Relaxed structures from a DFT study of these cases:
- tetrakis(tert-butoxo)hafnium adsorbed on bare Mo(110)
- the reaction Hf(OtBu)4 → Hf(OtBu)3* + OtBu* (Hf(OtBu)4 = tetrakis(tert-butoxo)hafnium) on bare Mo(110)
- the reaction Hf(OtBu)4 → C16H35HfO4* + H* (by C-H scission; Hf(OtBu)4 = tetrakis(tert-butoxo)hafnium) on bare Mo(110)

They can include metastable forms and reference structures, such as a clean host or a free molecule. Learned potentials proposed many of the starting structures, and made any amorphous part.

A slab (C16H36HfMo88O4), relaxed in r2SCAN+rVV10 with the first 44 atoms held:
145
Lattice="12.9631 0 0 -6.1003 11.8623 0 0 0 30" pbc="T T F"
Mo 6.482 0 6
Mo 9.15 0.539 6
Mo 11.819 1.078 6
Mo 1.525 1.618 6
Mo 4.194 2.157 6
Mo 6.863 2.696 6
Mo 9.532 3.235 6
Mo -0.762 3.774 6
Mo 1.906 4.314 6
Mo 4.575 4.853 6
Mo 7.244 5.392 6
Mo -3.05 5.931 6
Mo -0.381 6.47 6
Mo 2.288 7.01 6
Mo 4.956 7.549 6
Mo 7.625 8.088 6
Mo -2.669 8.627 6
Mo 0 9.166 6
Mo 2.669 9.706 6
Mo 5.338 10.245 6
Mo -4.956 10.784 6
Mo -2.288 11.323 6
Mo 0 0 8.223
Mo 2.669 0.539 8.223
Mo 5.338 1.078 8.223
Mo 8.007 1.618 8.223
Mo 10.676 2.157 8.223
Mo 0.381 2.696 8.223
Mo 3.05 3.235 8.223
Mo 5.719 3.774 8.223
Mo 8.388 4.314 8.223
Mo -1.906 4.853 8.223
Mo 0.763 5.392 8.223
Mo 3.431 5.931 8.223
Mo 6.1 6.47 8.223
Mo 8.769 7.01 8.223
Mo -1.525 7.549 8.223
Mo 1.144 8.088 8.223
Mo 3.813 8.627 8.223
Mo 6.482 9.166 8.223
Mo -3.813 9.706 8.223
Mo -1.144 10.245 8.223
Mo 1.525 10.784 8.223
Mo 4.194 11.323 8.223
Mo 9.53 3.236 10.448
Mo 7.24 5.397 10.449
Mo 6.488 0.001 10.46
Mo 9.152 0.544 10.464
Mo 11.822 1.076 10.454
Mo 1.524 1.615 10.455
Mo 4.194 2.154 10.453
Mo 6.865 2.69 10.459
Mo -0.763 3.774 10.451
Mo 1.903 4.312 10.456
Mo 4.577 4.851 10.456
Mo -3.045 5.937 10.452
Mo -0.384 6.468 10.453
Mo 2.29 7.013 10.456
Mo 4.953 7.552 10.454
Mo 7.623 8.092 10.455
Mo -2.669 8.624 10.455
Mo -0.006 9.16 10.457
Mo 2.667 9.712 10.458
Mo 5.329 10.247 10.462
Mo -4.949 10.779 10.453
Mo -2.284 11.325 10.456
Mo 0.005 0.003 12.589
Mo 2.654 0.546 12.572
Mo 5.324 1.083 12.625
Mo 8.013 1.629 12.598
Mo 10.689 2.167 12.58
Mo 0.381 2.693 12.59
Mo 3.042 3.237 12.586
Mo 5.715 3.793 12.564
Mo 8.391 4.328 12.581
Mo -1.906 4.84 12.576
Mo 0.768 5.382 12.586
Mo 3.431 5.912 12.572
Mo 6.106 6.468 12.586
Mo 8.756 7.005 12.571
Mo -1.537 7.537 12.639
Mo 1.148 8.083 12.558
Mo 3.818 8.618 12.629
Mo 6.495 9.166 12.569
Mo -3.816 9.708 12.597
Mo -1.139 10.252 12.559
Mo 1.52 10.78 12.577
Mo 4.202 11.335 12.599
H -1.047 8.096 14.755
H 3.244 8.643 14.818
H 5.54 0.622 14.983
H 3.588 11.125 15.146
H 7.96 1.266 15.171
H 5.012 2.334 15.221
H -2.738 9.97 15.238
H -2.307 6.898 15.312
H 4.974 8.375 15.316
H 7.545 2.987 15.427
C -1.469 7.532 15.62
C 5.272 1.399 15.728
C 3.941 8.453 15.665
H 5.252 10.9 15.751
C 7.699 2.027 15.926
H -3.916 8.814 15.9
H -0.662 6.9 15.994
C 4.199 10.92 16.041
H 3.638 7.495 16.093
C -3.044 9.428 16.144
H 4.386 1.036 16.255
H 8.55 2.115 16.605
C 6.448 1.591 16.681
C -1.888 8.575 16.654
C 3.761 9.596 16.658
H 4.038 11.744 16.74
O -0.781 9.417 16.883
H -3.332 10.169 16.894
O 2.391 9.675 16.982
O 6.719 0.356 17.308
H 5.87 3.585 17.307
H 5.618 9.215 17.716
Hf 0.718 10.337 17.668
C 6.092 2.614 17.756
H -3.122 7.222 17.821
C 4.552 9.311 17.933
C -2.266 7.885 17.963
H 5.216 2.279 18.315
H -1.424 7.295 18.333
H 4.201 8.385 18.391
H 6.925 2.73 18.451
H 4.413 10.126 18.646
H -2.521 8.633 18.716
O 0.686 10.089 19.567
H 8.105 0.204 20.712
H 6.368 0.542 20.741
H 2.84 9.716 21.037
C 0.768 10.315 20.959
H -1.371 10.535 21.159
C 1.059 11.796 21.185
H 1.692 8.397 21.309
H -0.788 8.876 21.365
C 1.895 9.449 21.513
C -0.571 9.924 21.579
H 7.223 0.165 22.25
H 1.997 9.583 22.591
H -0.557 10.064 22.661

A slab (C16H36HfMo88O4), relaxed in r2SCAN+rVV10 with the first 44 atoms held:
145
Lattice="12.9631 0 0 -6.1003 11.8623 0 0 0 30" pbc="T T F"
Mo 6.482 0 6
Mo 9.15 0.539 6
Mo 11.819 1.078 6
Mo 1.525 1.618 6
Mo 4.194 2.157 6
Mo 6.863 2.696 6
Mo 9.532 3.235 6
Mo -0.762 3.774 6
Mo 1.906 4.314 6
Mo 4.575 4.853 6
Mo 7.244 5.392 6
Mo -3.05 5.931 6
Mo -0.381 6.47 6
Mo 2.288 7.01 6
Mo 4.956 7.549 6
Mo 7.625 8.088 6
Mo -2.669 8.627 6
Mo 0 9.166 6
Mo 2.669 9.706 6
Mo 5.338 10.245 6
Mo -4.956 10.784 6
Mo -2.288 11.323 6
Mo 0 0 8.223
Mo 2.669 0.539 8.223
Mo 5.338 1.078 8.223
Mo 8.007 1.618 8.223
Mo 10.676 2.157 8.223
Mo 0.381 2.696 8.223
Mo 3.05 3.235 8.223
Mo 5.719 3.774 8.223
Mo 8.388 4.314 8.223
Mo -1.906 4.853 8.223
Mo 0.763 5.392 8.223
Mo 3.431 5.931 8.223
Mo 6.1 6.47 8.223
Mo 8.769 7.01 8.223
Mo -1.525 7.549 8.223
Mo 1.144 8.088 8.223
Mo 3.813 8.627 8.223
Mo 6.482 9.166 8.223
Mo -3.813 9.706 8.223
Mo -1.144 10.245 8.223
Mo 1.525 10.784 8.223
Mo 4.194 11.323 8.223
Mo 11.82 1.078 10.448
Mo 1.537 1.606 10.422
Mo 9.533 3.235 10.449
Mo 1.905 4.314 10.449
Mo 9.901 5.944 10.422
Mo -0.382 6.471 10.448
Mo 0.004 9.158 10.449
Mo 5.333 10.253 10.449
Mo 6.49 0.005 10.455
Mo 9.176 0.567 10.48
Mo 4.191 2.157 10.454
Mo 6.863 2.698 10.457
Mo -0.763 3.775 10.456
Mo 4.575 4.851 10.457
Mo 7.247 5.392 10.454
Mo 2.262 6.982 10.48
Mo 4.949 7.544 10.455
Mo 7.613 8.099 10.455
Mo -2.668 8.627 10.455
Mo 2.669 9.705 10.451
Mo -4.958 10.784 10.454
Mo -2.275 11.312 10.455
Mo 0.404 2.669 12.533
Mo -1.929 4.88 12.533
Mo 1.508 10.78 12.55
Mo 2.667 0.539 12.57
Mo 5.332 1.073 12.582
Mo 8.008 1.63 12.603
Mo 3.058 3.218 12.574
Mo 5.719 3.775 12.577
Mo 8.381 4.332 12.574
Mo 3.431 5.919 12.604
Mo 6.107 6.476 12.582
Mo 8.771 7.01 12.57
Mo -1.542 7.554 12.576
Mo 1.131 8.085 12.603
Mo 3.83 8.63 12.55
Mo 6.489 9.157 12.586
Mo -3.813 9.706 12.592
Mo -1.15 10.254 12.586
Mo 4.207 11.326 12.603
Mo -6.083 11.857 12.576
Mo 10.721 2.207 12.811
Mo 0.718 5.343 12.811
H 8.103 1.088 14.733
H 3.333 6.461 14.734
H 1.701 8.009 14.729
H 3.634 11.401 14.726
O 10.73 2.216 14.939
O 0.708 5.33 14.939
Hf -0.763 3.773 15.273
H 1.029 0.294 15.447
H 2.806 2.154 15.44
H 8.628 5.384 15.446
H -2.564 7.251 15.449
H 8.264 2.72 15.496
H 3.174 4.828 15.497
H 0.078 7.77 15.493
H 5.257 11.636 15.492
C 8.469 1.658 15.615
C 2.968 5.89 15.616
C 1.149 7.618 15.612
C 4.185 11.79 15.611
C 9.954 1.397 15.847
C 1.483 6.148 15.848
O 0.399 2.675 16.339
O -1.925 4.869 16.34
H 7.864 1.271 16.439
H 3.572 6.277 16.441
H 1.504 8.242 16.437
H 3.828 11.166 16.434
C 1.012 0.367 16.54
C 2.735 2.175 16.533
C 8.702 5.365 16.539
C -2.542 7.176 16.542
H 0.029 0.059 16.899
H 3.467 1.47 16.933
H 2.994 3.176 16.883
H 8.444 4.366 16.892
H 7.97 6.071 16.938
H -1.557 7.485 16.897
H -3.285 7.87 16.942
H -4.344 11.535 16.936
C 1.323 1.798 16.969
C -2.85 5.745 16.972
C 10.318 1.778 17.279
C 1.119 5.767 17.28
H 11.381 1.616 17.455
H 10.097 2.829 17.458
H 1.338 4.715 17.458
H 0.057 5.93 17.456
H 9.747 1.172 17.985
H 1.691 6.371 17.986
C 1.181 1.939 18.484
C -2.704 5.605 18.486
H 0.169 1.685 18.803
H 1.395 2.962 18.799
H 10.051 4.581 18.802
H -1.693 5.864 18.805
H 1.879 1.271 18.992
H 9.558 6.269 18.996

A slab (C16H36HfMo88O4), relaxed in r2SCAN+rVV10 with the first 44 atoms held:
145
Lattice="12.9631 0 0 -6.1003 11.8623 0 0 0 30" pbc="T T F"
Mo 6.482 0 6
Mo 9.15 0.539 6
Mo 11.819 1.078 6
Mo 1.525 1.618 6
Mo 4.194 2.157 6
Mo 6.863 2.696 6
Mo 9.532 3.235 6
Mo -0.762 3.774 6
Mo 1.906 4.314 6
Mo 4.575 4.853 6
Mo 7.244 5.392 6
Mo -3.05 5.931 6
Mo -0.381 6.47 6
Mo 2.288 7.01 6
Mo 4.956 7.549 6
Mo 7.625 8.088 6
Mo -2.669 8.627 6
Mo 0 9.166 6
Mo 2.669 9.706 6
Mo 5.338 10.245 6
Mo -4.956 10.784 6
Mo -2.288 11.323 6
Mo 0 0 8.223
Mo 2.669 0.539 8.223
Mo 5.338 1.078 8.223
Mo 8.007 1.618 8.223
Mo 10.676 2.157 8.223
Mo 0.381 2.696 8.223
Mo 3.05 3.235 8.223
Mo 5.719 3.774 8.223
Mo 8.388 4.314 8.223
Mo -1.906 4.853 8.223
Mo 0.763 5.392 8.223
Mo 3.431 5.931 8.223
Mo 6.1 6.47 8.223
Mo 8.769 7.01 8.223
Mo -1.525 7.549 8.223
Mo 1.144 8.088 8.223
Mo 3.813 8.627 8.223
Mo 6.482 9.166 8.223
Mo -3.813 9.706 8.223
Mo -1.144 10.245 8.223
Mo 1.525 10.784 8.223
Mo 4.194 11.323 8.223
Mo -0.759 3.771 10.448
Mo -3.046 5.934 10.448
Mo 6.487 0.008 10.458
Mo 9.151 0.543 10.454
Mo 11.819 1.076 10.454
Mo 1.528 1.613 10.456
Mo 4.19 2.154 10.458
Mo 6.867 2.697 10.455
Mo 9.526 3.231 10.452
Mo 1.903 4.315 10.46
Mo 4.578 4.854 10.456
Mo 7.246 5.393 10.451
Mo -0.38 6.474 10.461
Mo 2.286 7.012 10.455
Mo 4.956 7.552 10.455
Mo 7.619 8.089 10.45
Mo -2.671 8.62 10.458
Mo -0.008 9.163 10.46
Mo 2.666 9.705 10.454
Mo 5.33 10.251 10.453
Mo -4.952 10.781 10.458
Mo -2.284 11.317 10.457
Mo 12.954 -0.001 12.572
Mo 2.664 0.539 12.627
Mo 5.331 1.085 12.564
Mo 8.012 1.63 12.641
Mo 10.692 2.165 12.566
Mo 0.378 2.695 12.589
Mo 3.05 3.245 12.581
Mo 5.713 3.786 12.581
Mo 8.389 4.333 12.574
Mo -1.906 4.837 12.579
Mo 0.768 5.371 12.57
Mo 3.44 5.931 12.586
Mo 6.1 6.474 12.591
Mo 8.751 7.006 12.583
Mo -1.544 7.54 12.618
Mo 1.157 8.089 12.62
Mo 3.829 8.623 12.571
Mo 6.481 9.162 12.595
Mo -3.829 9.696 12.57
Mo -1.148 10.258 12.575
Mo 1.517 10.782 12.553
Mo 4.193 11.324 12.603
H 7.542 1.091 14.824
H -1.54 8.249 14.83
H 3.118 0.367 14.876
H 0.965 8.647 14.863
H 8.793 2.378 15.141
H 3.188 11.141 15.24
H -1.305 6.532 15.365
H 1.251 6.934 15.38
H 1.546 0.95 15.549
H 4.176 2.579 15.459
H 10.537 0.5 15.596
C 8.036 1.726 15.594
C -1.432 7.565 15.7
C 1.051 7.951 15.725
C 2.481 0.436 15.782
H 7.252 2.35 16.027
C 3.627 11.767 16.03
H -3.835 11.274 16.092
H 2.688 3.167 16.218
H -2.366 7.647 16.26
H 1.907 8.3 16.308
C 3.605 2.598 16.393
C -0.243 8.04 16.529
C 8.65 0.795 16.639
C 3.294 1.175 16.841
H 4.047 11.102 16.788
O -0.46 9.388 16.872
O 4.515 0.486 17.008
H 4.201 3.113 17.15
O 1.525 11.83 17.142
H 10.028 2.267 17.439
H 0.024 6.156 17.573
Hf -0.211 11.151 17.614
C 9.224 1.617 17.79
C -0.128 7.212 17.806
H 1.596 1.702 18.085
C 2.547 1.174 18.173
H 8.442 2.237 18.234
H -1.038 7.314 18.4
H 0.716 7.562 18.404
H 2.349 0.149 18.493
H 9.618 0.952 18.56
H 3.151 1.665 18.938
O -0.299 11.021 19.519
H 2.048 11.027 20.716
H 7.407 0.765 20.863
H 0.624 8.957 20.883
C -0.101 10.99 20.918
H -1.126 9.1 21.107
H 4.925 0.977 21.218
C 1.266 11.597 21.221
H -2.186 11.389 21.306
C -0.161 9.535 21.373
C -1.213 11.807 21.569
H 1.468 11.592 22.293
H -0.029 9.457 22.453
H -1.114 11.805 22.656

A slab (C16H36HfMo88O4), relaxed in r2SCAN+rVV10 with the first 44 atoms held:
145
Lattice="12.9631 0 0 -6.1003 11.8623 0 0 0 30" pbc="T T F"
Mo 6.482 0 6
Mo 9.15 0.539 6
Mo 11.819 1.078 6
Mo 1.525 1.618 6
Mo 4.194 2.157 6
Mo 6.863 2.696 6
Mo 9.532 3.235 6
Mo -0.762 3.774 6
Mo 1.906 4.314 6
Mo 4.575 4.853 6
Mo 7.244 5.392 6
Mo -3.05 5.931 6
Mo -0.381 6.47 6
Mo 2.288 7.01 6
Mo 4.956 7.549 6
Mo 7.625 8.088 6
Mo -2.669 8.627 6
Mo 0 9.166 6
Mo 2.669 9.706 6
Mo 5.338 10.245 6
Mo -4.956 10.784 6
Mo -2.288 11.323 6
Mo 0 0 8.223
Mo 2.669 0.539 8.223
Mo 5.338 1.078 8.223
Mo 8.007 1.618 8.223
Mo 10.676 2.157 8.223
Mo 0.381 2.696 8.223
Mo 3.05 3.235 8.223
Mo 5.719 3.774 8.223
Mo 8.388 4.314 8.223
Mo -1.906 4.853 8.223
Mo 0.763 5.392 8.223
Mo 3.431 5.931 8.223
Mo 6.1 6.47 8.223
Mo 8.769 7.01 8.223
Mo -1.525 7.549 8.223
Mo 1.144 8.088 8.223
Mo 3.813 8.627 8.223
Mo 6.482 9.166 8.223
Mo -3.813 9.706 8.223
Mo -1.144 10.245 8.223
Mo 1.525 10.784 8.223
Mo 4.194 11.323 8.223
Mo 9.152 0.541 10.449
Mo 1.523 1.615 10.448
Mo 4.193 2.16 10.448
Mo 6.869 2.693 10.438
Mo -0.756 3.776 10.449
Mo 7.245 5.389 10.445
Mo -3.037 5.935 10.441
Mo 2.29 7.01 10.447
Mo 7.615 8.085 10.436
Mo -2.673 8.627 10.443
Mo 5.332 10.245 10.448
Mo -2.295 11.323 10.437
Mo 0.382 11.86 10.445
Mo 11.819 1.079 10.453
Mo 9.531 3.239 10.45
Mo 1.921 4.341 10.48
Mo 4.579 4.86 10.462
Mo -0.356 6.49 10.48
Mo 4.934 7.53 10.476
Mo -0.004 9.155 10.465
Mo 2.653 9.68 10.48
Mo -4.957 10.78 10.451
Mo 5.336 1.076 12.542
Mo 12.953 0.006 12.596
Mo 2.648 0.548 12.585
Mo 8.03 1.605 12.585
Mo 10.683 2.152 12.595
Mo 0.376 2.686 12.594
Mo 3.031 3.199 12.554
Mo 5.74 3.733 12.574
Mo 8.421 4.301 12.558
Mo -1.896 4.833 12.576
Mo 0.795 5.403 12.582
Mo 6.147 6.491 12.582
Mo 8.767 7.008 12.555
Mo -1.578 7.537 12.606
Mo 3.784 8.624 12.58
Mo 6.473 9.187 12.577
Mo -3.851 9.719 12.559
Mo -1.175 10.274 12.552
Mo 1.545 10.818 12.556
Mo 4.202 11.33 12.598
Mo 3.496 5.878 12.797
Mo 1.105 8.134 12.807
H -2.042 8.377 14.515
H 6.704 5.993 14.642
H -0.445 10.52 14.58
H 6.12 3.793 14.656
O 3.895 5.744 14.914
O 0.778 8.294 14.952
H 4.471 3.259 15.222
H -1.292 6.862 15.235
H 1.288 3.307 15.359
Hf 2.335 7.015 15.448
C -1.551 7.908 15.406
C 5.348 3.863 15.458
H -0.906 4.56 15.586
C 6.154 6.238 15.578
H 5.831 7.275 15.572
C -0.556 10.204 15.637
H 3.161 10.732 15.591
H 5.487 9.608 15.696
C 4.977 5.302 15.781
C -0.327 8.713 15.804
H -1.546 10.5 15.988
H -2.337 7.95 16.165
H 0.203 10.793 16.155
H 5.864 3.397 16.302
O 1.331 5.695 16.424
H 6.914 6.105 16.355
C 1.351 3.295 16.453
O 3.341 8.289 16.489
H 2.404 3.217 16.727
C -0.774 4.573 16.673
C 3.152 10.673 16.684
H 0.835 2.403 16.813
C 5.37 9.547 16.783
C 0.712 4.559 17.018
H 2.114 10.656 17.02
H -1.27 3.689 17.08
H -1.262 5.46 17.082
C 3.894 9.425 17.148
H 3.623 11.575 17.081
C 4.51 5.366 17.236
H 5.936 8.693 17.157
H 5.794 10.454 17.217
C 0.009 8.442 17.27
H 3.662 4.702 17.394
H 4.224 6.381 17.514
H 0.063 7.375 17.474
H 0.961 8.901 17.535
H 5.324 5.051 17.891
H -0.768 8.881 17.899
C 0.904 4.642 18.531
C 3.741 9.227 18.654
H 1.964 4.658 18.787
H 0.442 5.55 18.926
H 2.689 9.118 18.926
H 0.443 3.782 19.021
H 4.274 8.33 18.976
H 4.149 10.082 19.195

A slab (C16H36HfMo88O4), relaxed in r2SCAN+rVV10 with the first 44 atoms held:
145
Lattice="12.9631 0 0 -6.1003 11.8623 0 0 0 30" pbc="T T F"
Mo 6.482 0 6
Mo 9.15 0.539 6
Mo 11.819 1.078 6
Mo 1.525 1.618 6
Mo 4.194 2.157 6
Mo 6.863 2.696 6
Mo 9.532 3.235 6
Mo -0.762 3.774 6
Mo 1.906 4.314 6
Mo 4.575 4.853 6
Mo 7.244 5.392 6
Mo -3.05 5.931 6
Mo -0.381 6.47 6
Mo 2.288 7.01 6
Mo 4.956 7.549 6
Mo 7.625 8.088 6
Mo -2.669 8.627 6
Mo 0 9.166 6
Mo 2.669 9.706 6
Mo 5.338 10.245 6
Mo -4.956 10.784 6
Mo -2.288 11.323 6
Mo 0 0 8.223
Mo 2.669 0.539 8.223
Mo 5.338 1.078 8.223
Mo 8.007 1.618 8.223
Mo 10.676 2.157 8.223
Mo 0.381 2.696 8.223
Mo 3.05 3.235 8.223
Mo 5.719 3.774 8.223
Mo 8.388 4.314 8.223
Mo -1.906 4.853 8.223
Mo 0.763 5.392 8.223
Mo 3.431 5.931 8.223
Mo 6.1 6.47 8.223
Mo 8.769 7.01 8.223
Mo -1.525 7.549 8.223
Mo 1.144 8.088 8.223
Mo 3.813 8.627 8.223
Mo 6.482 9.166 8.223
Mo -3.813 9.706 8.223
Mo -1.144 10.245 8.223
Mo 1.525 10.784 8.223
Mo 4.194 11.323 8.223
Mo 11.831 1.086 10.437
Mo 1.534 1.623 10.448
Mo 4.199 2.157 10.446
Mo -0.761 3.781 10.443
Mo 1.914 4.316 10.441
Mo 7.243 5.39 10.447
Mo -0.388 6.47 10.439
Mo 2.285 7.005 10.441
Mo -2.675 8.625 10.449
Mo -0.009 9.162 10.448
Mo 2.659 9.701 10.437
Mo -2.288 11.323 10.447
Mo 0.378 11.86 10.445
Mo 9.157 0.538 10.456
Mo 6.882 2.715 10.479
Mo 9.527 3.235 10.462
Mo 4.602 4.868 10.477
Mo 9.882 5.916 10.477
Mo 4.964 7.551 10.465
Mo 7.604 8.066 10.484
Mo 5.335 10.25 10.454
Mo -4.955 10.783 10.45
Mo 3.771 8.646 12.548
Mo 4.193 11.326 12.534
Mo 0.033 0.015 12.568
Mo 2.678 0.542 12.595
Mo 5.316 1.068 12.581
Mo 7.979 1.562 12.579
Mo 10.728 2.149 12.57
Mo 0.425 2.707 12.567
Mo 3.06 3.232 12.594
Mo 5.722 3.803 12.58
Mo -1.871 4.873 12.555
Mo 0.765 5.391 12.593
Mo 3.398 5.911 12.559
Mo 8.761 6.972 12.583
Mo -1.531 7.55 12.589
Mo 1.105 8.079 12.566
Mo 6.499 9.226 12.603
Mo -3.792 9.713 12.581
Mo -1.151 10.246 12.594
Mo 1.496 10.77 12.569
Mo 8.449 4.253 12.797
Mo 6.046 6.504 12.806
H 5.613 9.615 14.518
H 8.521 1.044 14.647
H 10.686 1.747 14.646
H 3.573 7.924 14.588
O 8.615 3.859 14.915
O 5.876 6.813 14.952
H 11.131 3.428 15.201
H 7.171 8.972 15.244
C 10.58 2.518 15.446
Hf 7.244 5.333 15.446
H -2.085 6.669 15.353
C 6.11 9.16 15.412
C 8.257 1.576 15.587
H 7.203 1.838 15.593
H 3.582 4.259 15.6
C 3.884 8.015 15.647
H -3.505 8.742 15.619
H 4.855 2.012 15.713
C 9.124 2.806 15.78
C 5.388 7.885 15.808
H 3.521 8.969 16.032
H 3.351 7.201 16.14
H 6.017 9.941 16.172
H 11.086 2.037 16.288
H 8.442 0.827 16.362
O 8.497 6.417 16.424
C -2.072 6.571 16.444
O 6.038 4.245 16.486
C 3.647 4.282 16.693
H -1.929 5.515 16.682
C -3.498 8.595 16.703
C 4.913 2.14 16.799
H -1.215 7.129 16.826
H 3.601 5.321 17.02
C -3.376 7.109 17.024
H 2.78 3.758 17.1
H -4.412 9.014 17.126
H -2.647 9.146 17.111
H 5.802 1.631 17.173
H 4.037 1.663 17.241
C 9.045 3.273 17.234
C 4.942 3.623 17.154
C 5.681 7.563 17.273
H 9.67 4.15 17.388
H 8.02 3.511 17.518
H 5.281 6.584 17.535
H 6.75 7.572 17.475
H 9.401 2.476 17.889
H 5.197 8.309 17.906
C -3.438 6.889 18.535
C 5.139 3.798 18.658
H 9.6 5.829 18.778
H 5.18 4.855 18.924
H 8.583 7.267 18.936
H 6.07 3.325 18.978
H -2.619 7.415 19.029
H 4.314 3.337 19.207

A slab (C16H36HfMo88O4), relaxed in r2SCAN+rVV10 with the first 44 atoms held:
145
Lattice="12.9631 0 0 -6.1003 11.8623 0 0 0 30" pbc="T T F"
Mo 6.482 0 6
Mo 9.15 0.539 6
Mo 11.819 1.078 6
Mo 1.525 1.618 6
Mo 4.194 2.157 6
Mo 6.863 2.696 6
Mo 9.532 3.235 6
Mo -0.762 3.774 6
Mo 1.906 4.314 6
Mo 4.575 4.853 6
Mo 7.244 5.392 6
Mo -3.05 5.931 6
Mo -0.381 6.47 6
Mo 2.288 7.01 6
Mo 4.956 7.549 6
Mo 7.625 8.088 6
Mo -2.669 8.627 6
Mo 0 9.166 6
Mo 2.669 9.706 6
Mo 5.338 10.245 6
Mo -4.956 10.784 6
Mo -2.288 11.323 6
Mo 0 0 8.223
Mo 2.669 0.539 8.223
Mo 5.338 1.078 8.223
Mo 8.007 1.618 8.223
Mo 10.676 2.157 8.223
Mo 0.381 2.696 8.223
Mo 3.05 3.235 8.223
Mo 5.719 3.774 8.223
Mo 8.388 4.314 8.223
Mo -1.906 4.853 8.223
Mo 0.763 5.392 8.223
Mo 3.431 5.931 8.223
Mo 6.1 6.47 8.223
Mo 8.769 7.01 8.223
Mo -1.525 7.549 8.223
Mo 1.144 8.088 8.223
Mo 3.813 8.627 8.223
Mo 6.482 9.166 8.223
Mo -3.813 9.706 8.223
Mo -1.144 10.245 8.223
Mo 1.525 10.784 8.223
Mo 4.194 11.323 8.223
Mo 9.152 0.545 10.439
Mo 11.818 1.076 10.447
Mo 1.514 1.614 10.442
Mo 9.533 3.233 10.444
Mo 4.58 4.854 10.445
Mo -3.045 5.934 10.449
Mo 4.96 7.547 10.441
Mo 7.625 8.084 10.442
Mo 5.335 10.247 10.439
Mo -4.956 10.778 10.443
Mo 6.47 0.007 10.471
Mo 4.188 2.153 10.464
Mo 6.852 2.689 10.46
Mo -0.763 3.777 10.451
Mo 1.911 4.313 10.46
Mo 7.249 5.389 10.45
Mo -0.36 6.494 10.485
Mo 2.281 7.012 10.465
Mo -2.652 8.628 10.468
Mo -0.006 9.174 10.454
Mo 2.653 9.692 10.459
Mo -2.286 11.336 10.461
Mo 3.059 3.235 12.539
Mo 1.582 10.742 12.543
Mo 2.611 0.548 12.581
Mo 8.035 1.612 12.584
Mo 10.679 2.153 12.591
Mo 0.346 2.699 12.566
Mo 5.738 3.76 12.576
Mo 8.399 4.303 12.593
Mo -1.933 4.857 12.576
Mo 0.747 5.36 12.601
Mo 3.456 5.939 12.566
Mo 6.129 6.468 12.571
Mo 8.76 7 12.585
Mo -1.534 7.591 12.595
Mo 3.85 8.627 12.551
Mo 6.481 9.164 12.59
Mo -3.847 9.673 12.573
Mo 4.203 11.327 12.592
Mo 6.833 11.848 12.574
Mo 5.421 1.027 12.687
Mo -1.233 10.293 12.653
Mo 1.175 8.111 12.803
H 2.742 1.272 14.573
H 1.431 5.132 14.656
O -0.913 11.595 14.722
H 4.8 2.429 14.78
H 3.474 6.132 14.819
O 1.203 7.951 14.932
H -3.487 11.37 15.063
Hf 0.085 9.695 15.294
C 2.952 0.503 15.362
H -0.092 5.787 15.401
H -3.784 8.772 15.355
H 3.843 10.678 15.426
C 0.975 5.627 15.544
H -2.42 6.587 15.453
H 8.463 0.952 15.57
H 3.703 7.729 15.572
C 4.426 0.507 15.729
C 4.973 1.928 15.747
C 3.204 6.765 15.682
C 1.699 6.929 15.845
H 6.043 1.935 15.949
H 2.324 0.836 16.192
H 1.116 4.894 16.343
O -1.325 8.826 16.284
C -3.724 8.816 16.449
O 1.414 10.539 16.395
H 4.459 2.518 16.51
H 3.625 6.247 16.548
C -2.412 6.699 16.543
C 3.802 10.624 16.519
C 8.517 0.838 16.657
H 3.889 9.575 16.81
H -3.795 9.858 16.764
H -1.528 6.2 16.944
H 9.666 6.194 16.937
C -2.423 8.175 16.923
H 8.377 8.279 16.851
H 4.661 11.165 16.921
H 9.401 1.372 17.011
C 2.494 11.222 17.021
H 7.636 1.3 17.106
C -1.493 11.791 17.128
H -1.909 10.793 17.208
C 1.41 7.374 17.276
H 0.343 7.532 17.421
H -0.437 11.757 17.398
H 1.932 8.304 17.496
H 4.094 0.574 17.844
H 1.749 6.608 17.975
C -2.275 8.326 18.437
C 2.366 11.047 18.533
H -2.288 9.376 18.733
H -1.338 7.884 18.78
H 2.439 9.995 18.813
H -3.098 7.819 18.945
H 1.405 11.431 18.881
H 3.16 11.594 19.046
